Relaxed structures: P-6m2 WN(10-10) on Fm-3m TaN(100)

5 cells of WN(10-10) on 4 of TaN(100), with [1-21-6] along [011]; the film is strained by −2.4% and −3.9% in the plane and +3.4% along its normal. The learned potential PET-MAD placed the film on the substrate, for up to three pairs of terminations. DFT then relaxed up to 6 Å on each side of the interface, with the rest of the substrate held and the rest of the film rigid, and the same atoms of each slab alone.

The interface (49 N, 24 Ta and 25 W atoms), relaxed in r2SCAN+rVV10:
98
Lattice="6.2063 0 0 0 6.2063 0 0 0 38.4" pbc="T T F"
N 2.826 3.003 7.006
N 5.929 3.003 7.006
N 2.826 6.106 7.006
N 5.929 6.106 7.006
Ta 1.272 1.448 7.367
Ta 4.376 1.448 7.367
Ta 1.272 4.551 7.367
Ta 4.376 4.551 7.367
Ta 2.865 3.025 9.292
Ta 5.969 3.025 9.292
Ta 2.865 6.128 9.292
Ta 5.969 6.128 9.292
N 1.314 1.476 9.543
N 4.418 1.476 9.543
N 1.314 4.58 9.543
N 4.418 4.58 9.543
N 2.802 3.011 11.547
N 5.905 3.011 11.547
N 2.802 6.114 11.547
N 5.905 6.114 11.547
Ta 1.259 1.462 11.758
Ta 4.362 1.462 11.758
Ta 1.259 4.565 11.758
Ta 4.362 4.565 11.758
Ta 6.184 6.093 13.692
Ta 3.062 3 13.766
N 4.473 1.264 13.861
N 1.355 1.635 13.908
Ta 5.854 3.012 13.902
N 1.379 4.37 13.92
N 4.451 4.743 13.883
Ta 2.739 6.11 13.871
N 5.87 6.152 15.844
Ta 4.437 1.518 16.014
Ta 4.511 4.533 16.048
Ta 1.284 1.323 16.065
N 2.831 3.016 16.066
Ta 1.23 4.642 16.086
N 6.033 2.966 16.212
N 2.923 6.084 16.158
N 4.454 1.451 18.137
Ta 6.035 6.053 18.065
N 1.387 1.438 18.169
N 1.371 4.5 18.195
N 4.431 4.534 18.164
Ta 2.919 2.992 18.324
Ta 6.003 2.987 18.804
Ta 2.896 6.095 18.797
N 4.092 0.428 20.511
N 0.34 1.797 20.519
N 2.897 2.989 20.485
N 5.459 4.179 20.523
N 1.71 5.55 20.521
W 6.004 6.091 21.284
W 2.278 1.13 21.362
W 4.753 2.366 21.366
W 1.044 3.608 21.373
W 3.522 4.847 21.363
N 1.04 0.523 23.01
N 3.489 1.737 23.034
N 6.001 2.986 23.034
N 2.307 4.237 23.037
N 4.758 5.452 23.009
W 5.369 1.121 23.82
W 0.424 4.853 23.822
W 2.897 6.09 23.849
W 1.647 2.376 23.867
W 4.148 3.597 23.864
N 4.139 0.503 25.507
N 0.415 1.744 25.507
N 2.897 2.986 25.507
N 5.38 4.227 25.507
N 1.656 5.468 25.507
W 2.28 1.127 26.383
W 4.763 2.368 26.383
W 1.039 3.609 26.383
W 3.522 4.851 26.383
W 6.004 6.092 26.383
N 1.04 0.508 28.045
N 3.523 1.749 28.045
N 6.005 2.99 28.045
N 2.281 4.232 28.045
N 4.764 5.473 28.045
W 5.388 1.131 28.93
W 1.664 2.372 28.93
W 4.147 3.613 28.93
W 0.423 4.855 28.93
W 2.905 6.096 28.93
N 4.141 0.508 30.605
N 0.417 1.749 30.605
N 2.9 2.99 30.605
N 5.383 4.231 30.605
N 1.659 5.473 30.605
W 2.281 1.128 31.372
W 4.764 2.37 31.372
W 1.04 3.611 31.372
W 3.522 4.852 31.372
W 6.005 6.093 31.372

The strained slab of P-6m2 WN(10-10) alone (25 N and 25 W atoms), relaxed in r2SCAN+rVV10:
50
Lattice="6.2063 0 0 0 6.2063 0 0 0 24" pbc="T T F"
N 4.146 0.519 6.593
N 0.422 1.76 6.593
N 2.905 3.001 6.593
N 5.387 4.243 6.593
N 1.663 5.484 6.593
W 2.284 1.139 7.344
W 4.766 2.381 7.344
W 1.043 3.622 7.344
W 3.525 4.863 7.344
W 6.008 6.104 7.344
N 1.043 0.519 9.026
N 3.525 1.76 9.026
N 6.008 3.002 9.026
N 2.284 4.243 9.026
N 4.767 5.484 9.026
W 5.387 1.139 9.854
W 1.663 2.38 9.854
W 4.145 3.622 9.854
W 0.422 4.863 9.854
W 2.904 6.104 9.854
N 4.144 0.517 11.513
N 0.42 1.758 11.513
N 2.903 2.999 11.513
N 5.385 4.241 11.513
N 1.662 5.482 11.513
W 2.286 1.141 12.389
W 4.769 2.382 12.389
W 1.045 3.623 12.389
W 3.527 4.864 12.389
W 6.01 6.106 12.389
N 1.046 0.522 14.05
N 3.528 1.763 14.05
N 6.011 3.004 14.05
N 2.287 4.246 14.05
N 4.769 5.487 14.05
W 5.394 1.145 14.936
W 1.67 2.386 14.936
W 4.152 3.627 14.936
W 0.429 4.869 14.936
W 2.911 6.11 14.936
N 4.147 0.522 16.611
N 0.423 1.763 16.611
N 2.906 3.004 16.611
N 5.388 4.245 16.611
N 1.664 5.487 16.611
W 2.287 1.142 17.377
W 4.769 2.384 17.377
W 1.045 3.625 17.377
W 3.528 4.866 17.377
W 6.011 6.107 17.377
